Relaxed point defects in Pb4Ru4O13 (F-43m)

Each is one defect in a periodic cell, named by the atoms that it adds and removes. Nearby atoms may have rearranged, and its site needn't be the most stable one. Unless it was free, the lattice is the bulk crystal's, which may come from another functional.

One O vacancy (O51Pb16Ru16), relaxed in r2SCAN:
83
Lattice="0 10.2862 0 10.2875 0 0 0 0 -10.2974" pbc="T T T"
O 2.572 2.572 -9.747
O 7.716 7.715 -9.714
Pb 8.995 1.227 -9.039
Ru 3.867 1.298 -9.01
Ru 1.276 3.845 -9.01
Pb 6.436 3.917 -9.039
Pb 3.867 6.386 -9.037
Ru 9.018 6.435 -9.007
Pb 1.276 9.044 -9.037
Ru 6.414 8.994 -9.008
O 5.144 0.002 -8.288
O -0.001 5.141 -8.288
O 2.572 0.489 -7.723
O 0.543 2.572 -7.723
O 4.601 2.572 -7.723
O 7.716 2.572 -7.723
O 2.572 4.654 -7.723
O 7.716 5.622 -7.723
O 2.572 7.714 -7.723
O 5.67 7.715 -7.723
O 9.761 7.715 -7.723
O 7.716 9.808 -7.723
O 0 0.002 -7.158
O 5.144 5.141 -7.158
Pb 6.436 1.227 -6.407
Ru 1.276 1.298 -6.436
Ru 3.867 3.845 -6.436
Pb 8.995 3.917 -6.407
Pb 1.276 6.386 -6.409
Ru 6.414 6.435 -6.439
Pb 3.867 9.044 -6.409
Ru 9.017 8.994 -6.439
O 2.572 2.572 -5.7
O 7.715 7.715 -5.732
O 2.022 0 -5.15
O 0.002 1.98 -5.149
O 5.142 3.163 -5.149
O 3.122 5.143 -5.15
O 7.174 5.155 -5.138
O 5.153 7.129 -5.14
O 10.278 8.301 -5.139
O 8.257 10.274 -5.137
O 7.716 2.572 -4.616
O 2.572 7.715 -4.615
Pb 3.873 1.227 -3.868
Ru 9.016 1.298 -3.867
Ru 6.415 3.845 -3.867
Pb 1.27 3.916 -3.868
Ru 3.867 6.436 -3.866
Ru 1.276 8.994 -3.866
Pb 8.924 6.459 -3.803
Pb 6.507 8.969 -3.803
O 5.152 5.152 -3.13
O 10.278 10.277 -3.13
O 7.716 0.519 -2.574
O 2.572 2.572 -2.574
O 5.672 2.572 -2.574
O 9.759 2.572 -2.574
O 7.716 4.625 -2.574
O 2.572 5.624 -2.574
O 0.569 7.715 -2.574
O 4.575 7.715 -2.575
O 2.572 9.805 -2.574
O 10.279 5.152 -2.018
O 5.153 10.277 -2.018
Pb 1.271 1.227 -1.281
Ru 6.415 1.298 -1.282
Ru 9.016 3.845 -1.282
Pb 3.873 3.916 -1.281
Ru 1.277 6.436 -1.282
Pb 6.507 6.459 -1.346
Ru 3.867 8.994 -1.283
Pb 8.924 8.969 -1.346
O 7.716 2.572 -0.533
O 2.572 7.715 -0.534
O 3.122 0 0.001
O 5.142 1.98 0
O 0.002 3.163 0
O 2.022 5.143 0.001
O 8.258 5.155 -0.011
O 10.278 7.129 -0.009
O 5.153 8.301 -0.01
O 7.174 10.274 -0.011
